Relaxed structures from a DFT study of these cases:
- Ca vacancy in Al4Ca (I4/mmm)
- Al on Ca's site in Al4Ca (I4/mmm)
- interstitial Ca in Al4Ca (I4/mmm)
- Al vacancy in Al4Ca (I4/mmm)
- interstitial Al in Al4Ca (I4/mmm)
- Ca on Al's site in Al4Ca (I4/mmm)

They can include metastable forms and reference structures, such as a clean host or a free molecule. Learned potentials proposed many of the starting structures, and made any amorphous part.

A periodic cell (Al100Ca24), relaxed in r2SCAN:
124
Lattice="0 0 -11.1918 10.8328 -10.8328 -5.5959 -10.8328 -10.8328 5.5959" pbc="T T T"
Al 8.666 -8.667 -15.518
Al 6.495 -12.995 -13.99
Al 8.666 -10.829 -13.989
Al 6.491 -8.646 -13.986
Al 6.5 -10.823 -12.464
Ca 4.33 -12.996 -11.192
Ca 8.666 -12.994 -11.192
Ca 4.354 -8.645 -11.193
Ca 0.005 -4.333 -11.192
Al -2.167 -15.166 -9.935
Al 2.166 -15.166 -9.922
Al -2.167 -10.832 -9.922
Al 2.173 -10.826 -9.925
Al 6.499 -10.823 -9.921
Al -2.167 -6.5 -9.92
Al 2.176 -6.5 -9.92
Al -2.167 -2.166 -9.92
Al 0.008 -19.478 -8.389
Al -2.166 -17.326 -8.409
Al 2.146 -17.341 -8.389
Al -4.327 -15.166 -8.409
Al -0.007 -15.165 -8.409
Al 4.329 -15.166 -8.393
Al -2.166 -13.005 -8.409
Al 2.146 -12.991 -8.389
Al 6.495 -12.995 -8.394
Al -4.342 -10.853 -8.39
Al 0.008 -10.853 -8.389
Al 4.333 -10.832 -8.394
Al 8.666 -10.829 -8.395
Al -2.166 -8.67 -8.393
Al 2.166 -8.666 -8.394
Al 6.491 -8.645 -8.4
Al -4.338 -6.504 -8.394
Al 0.004 -6.504 -8.394
Al 4.353 -6.508 -8.4
Al -2.166 -4.333 -8.394
Al 2.171 -4.333 -8.395
Al 0.004 -2.162 -8.394
Al 0 -21.655 -6.868
Al -4.296 -17.296 -6.864
Al -0.036 -17.296 -6.864
Al 4.323 -17.332 -6.868
Al -4.296 -13.036 -6.864
Al -0.037 -13.036 -6.864
Al 4.323 -12.999 -6.868
Al -4.333 -8.676 -6.869
Al 0 -8.676 -6.868
Al 4.327 -8.672 -6.864
Al 8.666 -8.666 -6.867
Al -4.334 -4.333 -6.869
Al 0.001 -4.333 -6.869
Al 4.333 -4.333 -6.867
Ca -2.167 -19.484 -5.596
Ca 2.145 -19.478 -5.596
Ca -6.485 -15.166 -5.597
Ca 2.152 -15.166 -5.597
Ca 6.494 -15.166 -5.596
Ca -6.479 -10.854 -5.597
Ca 2.145 -10.854 -5.596
Ca -10.829 -10.83 -5.596
Ca -2.167 -10.847 -5.596
Ca 6.496 -10.83 -5.596
Ca -6.503 -6.503 -5.596
Ca -2.167 -6.505 -5.596
Ca 2.169 -6.503 -5.596
Ca 6.498 -6.501 -5.597
Al 0 -21.655 -4.324
Al -4.297 -17.296 -4.33
Al -0.037 -17.295 -4.33
Al 4.323 -17.332 -4.325
Al -8.656 -12.999 -4.324
Al -4.297 -13.036 -4.33
Al -0.037 -13.036 -4.329
Al 4.323 -12.999 -4.325
Al -8.66 -8.673 -4.329
Al -4.334 -8.676 -4.325
Al -0.001 -8.676 -4.324
Al 4.326 -8.673 -4.329
Al -4.334 -4.333 -4.324
Al 0 -4.333 -4.324
Al 4.332 -4.333 -4.325
Al 0.008 -19.478 -2.804
Al -2.167 -17.326 -2.784
Al 2.145 -17.341 -2.804
Al -4.327 -15.166 -2.784
Al -0.007 -15.166 -2.784
Al 4.329 -15.166 -2.8
Al -6.479 -12.991 -2.804
Al -2.167 -13.005 -2.784
Al 2.146 -12.991 -2.804
Al -4.342 -10.853 -2.804
Al 0.008 -10.853 -2.804
Al -8.666 -10.833 -2.799
Al 4.333 -10.833 -2.798
Al -6.5 -8.666 -2.799
Al -2.167 -8.67 -2.8
Al 2.166 -8.666 -2.798
Al -4.337 -6.504 -2.799
Al 0.004 -6.504 -2.798
Al 4.354 -6.508 -2.794
Al -2.167 -4.333 -2.799
Al 2.169 -4.333 -2.797
Al 0.004 -2.162 -2.798
Al -2.167 -15.166 -1.258
Al 2.166 -15.166 -1.271
Al -6.506 -10.826 -1.268
Al -2.167 -10.833 -1.271
Al 2.173 -10.826 -1.268
Al -2.166 -6.5 -1.273
Al 2.177 -6.5 -1.272
Al -2.167 -2.166 -1.273
Ca 0.001 -17.334 -0.001
Ca -8.663 -12.996 0
Ca -4.335 -12.997 -0.001
Ca 0.001 -12.998 0
Ca -4.337 -8.669 0
Ca 0.003 -8.669 -0.001
Al -6.506 -10.826 1.267
Al -6.479 -12.99 2.802
Al -8.666 -10.833 2.797
Al -6.5 -8.666 2.797
Al -8.656 -12.999 4.324
Al -8.66 -8.672 4.328

A periodic cell (Al101Ca24), relaxed in r2SCAN:
125
Lattice="0 0 -11.1918 10.8328 -10.8328 -5.5959 -10.8328 -10.8328 5.5959" pbc="T T T"
Al 8.667 -8.678 -15.521
Al 6.496 -12.998 -13.99
Al 8.667 -10.836 -13.989
Al 6.498 -8.634 -13.977
Al 6.502 -10.821 -12.466
Ca 4.34 -12.994 -11.191
Ca 8.667 -12.995 -11.191
Ca 0.009 -8.662 -11.191
Ca 8.667 -8.667 -11.197
Ca 4.367 -8.636 -11.197
Ca 0.007 -4.336 -11.191
Ca 4.335 -4.336 -11.197
Ca 0.009 -0.009 -11.191
Al -2.166 -15.168 -9.958
Al 2.176 -15.168 -9.925
Al -2.166 -10.827 -9.925
Al 2.168 -10.834 -9.921
Al 6.498 -10.822 -9.921
Al -2.166 -6.502 -9.919
Al 2.18 -6.505 -9.921
Al -2.166 -2.17 -9.919
Al 0.003 -19.467 -8.381
Al -2.166 -17.328 -8.438
Al 2.132 -17.337 -8.381
Al -4.325 -15.168 -8.438
Al -0.007 -15.168 -8.438
Al 4.334 -15.169 -8.393
Al -2.166 -13.01 -8.437
Al 2.133 -12.999 -8.381
Al 6.496 -12.998 -8.394
Al -4.335 -10.87 -8.381
Al 0.003 -10.87 -8.381
Al 4.332 -10.836 -8.393
Al 8.667 -10.845 -8.4
Al -2.166 -8.669 -8.393
Al 2.167 -8.67 -8.393
Al 6.495 -8.641 -8.405
Al -4.337 -6.506 -8.394
Al 0.005 -6.506 -8.394
Al 4.362 -6.508 -8.405
Al -2.166 -4.336 -8.393
Al 2.158 -4.336 -8.401
Al 0.005 -2.165 -8.394
Al 0 -21.653 -6.87
Al -4.261 -17.263 -6.859
Al -0.071 -17.263 -6.859
Al 4.319 -17.334 -6.87
Al -4.261 -13.073 -6.859
Al -0.07 -13.073 -6.86
Al 4.319 -13.003 -6.87
Al -4.331 -8.683 -6.87
Al 0 -8.683 -6.87
Al 4.329 -8.674 -6.865
Al 8.667 -8.694 -6.867
Al -4.329 -4.336 -6.867
Al -0.003 -4.335 -6.867
Al 4.308 -4.336 -6.866
Ca 2.134 -19.469 -5.601
Ca 2.166 -15.168 -5.601
Ca 6.494 -15.169 -5.595
Ca -6.466 -10.869 -5.601
Ca 2.134 -10.868 -5.601
Ca -2.166 -10.837 -5.601
Ca 6.492 -10.842 -5.595
Ca -6.492 -6.51 -5.595
Ca -2.166 -6.509 -5.596
Ca 2.161 -6.51 -5.595
Ca 6.499 -6.503 -5.613
Ca 2.16 -2.161 -5.595
Al -2.168 -15.169 -4.885
Al 0.003 -21.655 -4.325
Al -4.283 -17.285 -4.335
Al -0.049 -17.285 -4.335
Al 4.321 -17.337 -4.325
Al -4.282 -13.053 -4.335
Al -0.05 -13.053 -4.336
Al -8.653 -12.999 -4.325
Al 4.321 -13 -4.325
Al -8.664 -8.67 -4.325
Al -4.335 -8.682 -4.325
Al 0.003 -8.682 -4.325
Al 4.332 -8.67 -4.325
Al -4.331 -4.336 -4.323
Al 0 -4.335 -4.323
Al 4.325 -4.335 -4.329
Al 0.006 -19.474 -2.809
Al -2.166 -17.35 -2.773
Al 2.139 -17.34 -2.809
Al -4.348 -15.169 -2.773
Al 0.016 -15.169 -2.773
Al 4.343 -15.168 -2.804
Al -6.471 -12.997 -2.809
Al -2.166 -12.986 -2.772
Al 2.139 -12.996 -2.809
Al -4.338 -10.864 -2.809
Al 0.006 -10.864 -2.809
Al -8.666 -10.834 -2.798
Al 4.334 -10.834 -2.798
Al -6.501 -8.668 -2.798
Al -2.166 -8.66 -2.805
Al 2.169 -8.668 -2.798
Al -4.337 -6.506 -2.798
Al 0.005 -6.506 -2.798
Al 4.369 -6.505 -2.785
Al -2.166 -4.336 -2.797
Al 2.167 -4.336 -2.797
Al 0.005 -2.165 -2.798
Al -2.166 -15.168 -1.288
Al 2.193 -15.168 -1.271
Al -6.503 -10.831 -1.269
Al -2.166 -10.809 -1.27
Al 2.172 -10.831 -1.269
Al -2.166 -6.499 -1.271
Al 2.182 -6.501 -1.274
Al -2.166 -2.173 -1.271
Ca 0.002 -17.336 -0.017
Ca -4.333 -13.001 -0.018
Ca 0.002 -13.001 -0.017
Ca -4.34 -8.662 0.001
Al -6.5 -10.834 1.27
Al -6.464 -12.999 2.811
Al -8.664 -10.836 2.798
Al -6.499 -8.67 2.798
Al -8.651 -13.003 4.322
Al -8.661 -8.673 4.327

A periodic cell (Al99Ca26), relaxed in r2SCAN:
125
Lattice="0 0 -11.1918 10.8328 -10.8328 -5.5959 -10.8328 -10.8328 5.5959" pbc="T T T"
Al 8.666 -8.683 -15.507
Al 6.52 -12.999 -13.987
Al 8.665 -10.848 -13.987
Al 6.495 -8.681 -13.99
Al 6.501 -15.16 -12.462
Al 6.5 -10.838 -12.462
Al 6.479 -6.52 -12.465
Ca 4.334 -12.999 -11.182
Ca 4.332 -8.665 -11.192
Ca 8.665 -8.666 -11.202
Ca 4.285 -4.346 -11.247
Ca 0.011 -17.378 -11.138
Ca 0.028 -12.999 -11.096
Ca 0.011 -8.619 -11.138
Al -2.167 -15.207 -9.882
Al 2.186 -15.184 -9.919
Al -2.167 -10.789 -9.88
Al 2.186 -10.812 -9.918
Al 6.505 -10.833 -9.923
Al 10.826 -10.833 -9.923
Al -2.167 -6.482 -9.91
Al 2.173 -6.488 -9.92
Al 6.487 -6.512 -9.931
Al -2.167 -2.166 -9.927
Al 2.124 -2.166 -9.93
Al 0.005 -19.513 -8.394
Al -2.168 -17.372 -8.357
Al 2.182 -17.347 -8.394
Al -4.356 -15.187 -8.394
Al 0.022 -15.186 -8.394
Al 4.348 -15.17 -8.395
Al -2.168 -12.998 -8.394
Al 2.205 -12.998 -8.431
Al 6.514 -12.998 -8.398
Al 8.665 -10.852 -8.398
Al -4.357 -10.81 -8.393
Al 0.022 -10.81 -8.393
Al 4.348 -10.827 -8.394
Al 6.512 -8.671 -8.394
Al -2.167 -8.624 -8.355
Al 2.182 -8.649 -8.393
Al -4.339 -6.484 -8.394
Al 0.004 -6.484 -8.393
Al 4.339 -6.491 -8.395
Al -2.167 -4.316 -8.391
Al 2.16 -4.319 -8.394
Al -0.022 -2.166 -8.391
Al 0.019 -17.352 -6.869
Al -4.375 -12.999 -6.905
Al 0.039 -12.999 -6.904
Al 4.349 -12.999 -6.878
Al 4.345 -8.656 -6.867
Al 8.666 -8.706 -6.86
Al -4.354 -8.645 -6.869
Al 0.02 -8.645 -6.868
Al -0.002 -4.326 -6.865
Al 4.321 -4.344 -6.858
Al -0.003 -0.005 -6.866
Ca -2.168 -15.199 -5.697
Ca 2.213 -15.178 -5.651
Ca -6.548 -10.819 -5.651
Ca -2.167 -10.798 -5.698
Ca 2.214 -10.819 -5.651
Ca 2.166 -19.497 -5.596
Ca 6.501 -10.833 -5.596
Ca -6.501 -6.5 -5.596
Ca -2.167 -6.498 -5.605
Ca 2.167 -6.499 -5.596
Ca -2.167 -2.166 -5.596
Ca 2.165 -2.166 -5.586
Ca 6.487 -6.546 -5.542
Al -4.53 -12.998 -4.392
Al 0.195 -12.998 -4.39
Al 0.01 -17.343 -4.335
Al 4.324 -17.32 -4.324
Al 4.374 -12.998 -4.334
Al -8.658 -8.677 -4.324
Al -4.344 -8.653 -4.334
Al 0.012 -8.653 -4.333
Al 4.324 -8.676 -4.324
Al 4.312 -4.351 -4.323
Al -4.327 -4.331 -4.327
Al -0.006 -4.33 -4.327
Al -0.014 -19.504 -2.799
Al -2.168 -17.403 -2.832
Al 2.158 -17.325 -2.798
Al -4.353 -15.183 -2.8
Al 0.018 -15.182 -2.797
Al 4.339 -15.151 -2.798
Al -6.576 -12.999 -2.763
Ca -2.168 -12.998 -2.805
Al 2.242 -12.999 -2.763
Al -8.673 -10.846 -2.798
Al -4.352 -10.814 -2.797
Al 0.017 -10.814 -2.797
Al 4.338 -10.845 -2.798
Al -6.492 -8.674 -2.798
Al 2.159 -8.674 -2.798
Al -2.167 -8.595 -2.831
Al -4.321 -6.493 -2.798
Al -0.014 -6.492 -2.798
Al 4.316 -6.515 -2.798
Al -2.167 -4.313 -2.801
Al 2.151 -4.338 -2.798
Al -0.016 -2.165 -2.802
Al 2.154 -19.49 -1.272
Al 2.178 -15.178 -1.261
Al -6.513 -10.82 -1.262
Al 2.178 -10.822 -1.261
Al -6.49 -6.508 -1.272
Al -2.168 -6.459 -1.263
Al 2.154 -6.509 -1.271
Al -2.168 -2.166 -1.267
Al 2.149 -2.167 -1.282
Al -2.169 -15.353 -1.205
Al -2.167 -10.645 -1.202
Ca -4.332 -4.331 0
Ca -0.003 -4.331 0
Ca -0.002 -0.001 0
Ca -4.363 -12.998 0.097
Ca -4.346 -8.619 0.054
Al -6.521 -10.812 1.273
Al -6.54 -12.998 2.76
Al -8.682 -10.828 2.798
Al -6.517 -8.649 2.798

A periodic cell (Al99Ca26), relaxed in r2SCAN:
125
Lattice="0 0 -11.1918 10.8328 -10.8328 -5.5959 -10.8328 -10.8328 5.5959" pbc="T T T"
Al 6.51 -13.015 -13.992
Al 8.666 -10.85 -13.978
Al 6.478 -8.657 -13.973
Al 6.486 -10.847 -12.475
Al 2.294 -15.166 -12.371
Ca 8.666 -8.719 -11.295
Ca 4.279 -4.332 -11.295
Ca 4.346 -12.993 -11.164
Ca 0.006 -8.652 -11.164
Ca 4.32 -8.679 -11.209
Ca 0.007 -0.013 -11.163
Al -2.163 -15.162 -10.072
Al -2.166 -19.492 -9.851
Al 6.503 -10.866 -9.941
Al 2.175 -10.824 -9.928
Al -2.165 -6.49 -9.921
Al 2.133 -6.496 -9.941
Al 6.497 -6.501 -9.871
Al -2.165 -2.172 -9.921
Al 2.133 -2.168 -9.941
Al 2.16 -15.165 -9.85
Al -2.167 -10.838 -9.85
Al 0.023 -19.49 -8.379
Al 2.159 -17.354 -8.378
Al -2.165 -17.265 -8.402
Al -4.266 -15.164 -8.402
Al -0.064 -15.164 -8.399
Al 4.353 -15.166 -8.382
Al -2.165 -13.063 -8.399
Al 2.159 -12.974 -8.379
Al 6.517 -13.006 -8.396
Al 8.667 -10.88 -8.409
Al -4.356 -10.84 -8.378
Al 0.025 -10.839 -8.379
Al 4.342 -10.825 -8.4
Al 6.524 -8.754 -8.4
Al 2.173 -8.657 -8.401
Al -2.167 -8.645 -8.382
Al -4.323 -6.482 -8.396
Al -0.007 -6.482 -8.396
Al 4.244 -6.475 -8.4
Al -2.167 -4.331 -8.399
Al 2.118 -4.332 -8.409
Al -0.008 -2.182 -8.396
Al 4.348 -12.985 -6.879
Al -4.347 -8.65 -6.879
Al 0.013 -8.651 -6.879
Al 4.346 -8.653 -6.879
Al -4.316 -4.332 -6.862
Al -0.019 -4.332 -6.861
Al 0.013 -0.013 -6.879
Al -4.328 -17.327 -6.842
Al -0.003 -17.329 -6.841
Al -4.33 -13.001 -6.841
Al -0.001 -12.999 -6.84
Al 8.666 -8.799 -6.776
Al 4.199 -4.333 -6.776
Ca 2.223 -15.165 -5.703
Ca -2.167 -10.775 -5.702
Ca -2.162 -15.162 -5.649
Ca -6.514 -10.817 -5.612
Ca 2.183 -10.815 -5.612
Ca 6.494 -10.846 -5.568
Ca -6.486 -6.503 -5.568
Ca -2.166 -6.492 -5.61
Ca 2.152 -6.504 -5.567
Ca 6.475 -6.523 -5.618
Ca -2.166 -2.171 -5.61
Ca 2.153 -2.159 -5.567
Al 0.006 -17.338 -4.275
Al -4.339 -12.994 -4.275
Al 0.009 -12.989 -4.275
Al 4.371 -13.001 -4.345
Al -8.659 -8.671 -4.332
Al 4.33 -8.669 -4.331
Al -4.33 -8.628 -4.344
Al -0.002 -8.628 -4.345
Al -4.325 -4.331 -4.326
Al -0.006 -4.33 -4.325
Al -0.002 -0.033 -4.345
Al -2.166 -17.856 -2.959
Al -4.857 -15.164 -2.957
Al 0.531 -15.164 -2.969
Al -2.166 -12.468 -2.967
Al -0.024 -19.589 -2.803
Al 2.259 -17.308 -2.804
Al 4.378 -15.164 -2.812
Al -6.59 -13.023 -2.803
Al 2.261 -13.023 -2.803
Al -8.66 -10.839 -2.805
Al 4.328 -10.838 -2.807
Al -4.309 -10.74 -2.804
Al -0.024 -10.737 -2.803
Al -6.492 -8.672 -2.805
Al 2.16 -8.671 -2.807
Al -2.166 -8.62 -2.812
Al -4.316 -6.488 -2.8
Al -0.016 -6.488 -2.8
Al 4.342 -6.52 -2.782
Al -2.166 -4.332 -2.803
Al 2.149 -4.333 -2.786
Al -0.016 -2.173 -2.8
Ca -2.16 -15.16 -1.95
Al 2.155 -19.487 -1.283
Al -6.488 -10.844 -1.283
Al 2.156 -10.842 -1.283
Al -6.484 -6.513 -1.283
Al -2.166 -6.481 -1.266
Al 2.152 -6.513 -1.283
Al -2.166 -2.185 -1.265
Al 2.152 -2.153 -1.283
Al -2.167 -10.703 -1.179
Ca 0.026 -17.36 -0.02
Ca -4.361 -12.973 -0.02
Ca 0.03 -12.968 -0.018
Ca -8.65 -8.68 -0.017
Ca -4.338 -8.651 0.028
Ca -4.326 -4.332 -0.014
Ca -0.005 -4.332 -0.014
Al -6.493 -15.165 1.341
Al -6.505 -10.826 1.265
Al -6.463 -6.495 1.251
Al -6.491 -12.975 2.813
Al -8.673 -10.826 2.79
Al -6.506 -8.657 2.79

A periodic cell (Al100Ca26), relaxed in r2SCAN:
126
Lattice="0 0 -11.1918 10.8328 -10.8328 -5.5959 -10.8328 -10.8328 5.5959" pbc="T T T"
Al 8.669 -8.669 -15.487
Al 6.472 -13.001 -13.979
Al 6.472 -8.665 -13.979
Al 8.446 -10.833 -13.875
Al 6.494 -6.493 -12.462
Al 6.354 -10.833 -12.442
Ca 4.294 -13.029 -11.192
Ca 4.294 -8.637 -11.192
Ca 8.641 -8.641 -11.192
Ca 4.325 -4.325 -11.192
Al -2.173 -15.16 -9.925
Al 2.172 -15.16 -9.925
Al -2.148 -10.833 -9.925
Al 2.148 -10.833 -9.924
Al 6.354 -10.833 -9.942
Al -2.173 -6.506 -9.925
Al 2.172 -6.506 -9.925
Al 6.493 -6.493 -9.923
Al -2.164 -2.164 -9.89
Al 2.163 -2.164 -9.891
Ca -0.001 -0.001 -9.859
Al 8.447 -10.833 -8.509
Al -2.168 -17.306 -8.384
Al 2.169 -17.306 -8.384
Al -4.334 -15.166 -8.395
Al 4.333 -15.166 -8.394
Al -0.001 -15.107 -8.431
Al -2.158 -12.992 -8.395
Al 2.159 -12.992 -8.394
Al 6.474 -13.001 -8.405
Al -4.274 -10.833 -8.358
Al 0 -10.833 -8.394
Al 4.274 -10.833 -8.358
Al -2.158 -8.674 -8.395
Al 2.159 -8.674 -8.394
Al 6.473 -8.664 -8.405
Al 0 -6.559 -8.431
Al -4.334 -6.499 -8.394
Al 4.333 -6.499 -8.394
Al -2.168 -4.361 -8.383
Al 2.169 -4.36 -8.383
Al 0 -19.28 -8.28
Al 0 -2.387 -8.279
Al -4.327 -13.005 -6.864
Al 0 -12.981 -6.864
Al 4.328 -13.005 -6.864
Al -4.327 -8.66 -6.864
Al 0 -8.685 -6.864
Al 4.328 -8.66 -6.864
Al 8.67 -8.669 -6.898
Al -4.339 -4.339 -6.866
Al 4.34 -4.34 -6.866
Al 0 0 -6.886
Al 0.001 -17.187 -6.847
Al 0.001 -4.479 -6.846
Ca -2.196 -15.126 -5.597
Ca 2.196 -15.127 -5.597
Ca -6.516 -10.833 -5.597
Ca -2.172 -10.833 -5.596
Ca 2.172 -10.833 -5.596
Ca 6.516 -10.833 -5.596
Ca -6.508 -6.508 -5.596
Ca -2.196 -6.539 -5.596
Ca 2.196 -6.539 -5.596
Ca 6.508 -6.508 -5.596
Ca -2.192 -2.192 -5.597
Ca 2.192 -2.192 -5.597
Al -0.001 -17.186 -4.347
Al -4.328 -13.005 -4.33
Al 0 -12.981 -4.329
Al 4.327 -13.006 -4.329
Al -8.67 -8.67 -4.296
Al -4.328 -8.66 -4.329
Al 0 -8.685 -4.329
Al 4.327 -8.661 -4.329
Al 0 -4.479 -4.346
Al -4.34 -4.34 -4.327
Al 4.339 -4.34 -4.327
Al 0 0 -4.307
Al 0 -19.279 -2.914
Al 0 -2.386 -2.913
Al -2.169 -17.306 -2.81
Al 2.168 -17.305 -2.81
Al -4.333 -15.166 -2.799
Al 4.334 -15.167 -2.799
Al 0.001 -15.107 -2.763
Al -6.473 -13.001 -2.788
Al -2.159 -12.991 -2.799
Al 2.158 -12.991 -2.799
Al -4.274 -10.833 -2.835
Al 0 -10.833 -2.798
Al 4.275 -10.833 -2.835
Al -6.474 -8.664 -2.788
Al -2.159 -8.674 -2.799
Al 2.158 -8.674 -2.798
Al 0.001 -6.559 -2.762
Al -4.333 -6.499 -2.799
Al 4.334 -6.499 -2.799
Al -2.169 -4.359 -2.809
Al 2.168 -4.36 -2.809
Al -8.447 -10.833 -2.684
Al -2.172 -15.16 -1.268
Al 2.173 -15.16 -1.268
Al -6.354 -10.833 -1.251
Al -2.148 -10.833 -1.269
Al 2.149 -10.833 -1.268
Al -6.493 -6.493 -1.27
Al -2.172 -6.505 -1.268
Al 2.173 -6.505 -1.268
Al -2.162 -2.163 -1.301
Al 2.164 -2.163 -1.302
Ca 0 -17.349 -0.001
Ca -4.294 -13.029 -0.001
Ca 0 -13.004 -0.001
Ca 0 -8.661 -0.001
Ca -8.64 -8.641 -0.001
Ca -4.294 -8.637 -0.001
Ca -4.325 -4.325 -0.001
Ca 0 -4.317 -0.001
Al -6.354 -10.833 1.249
Al -6.493 -6.493 1.268
Al -8.446 -10.833 2.682
Al -6.472 -13.001 2.786
Al -6.472 -8.664 2.786
Ca -10.831 -10.832 4.261
Al -8.668 -8.669 4.293
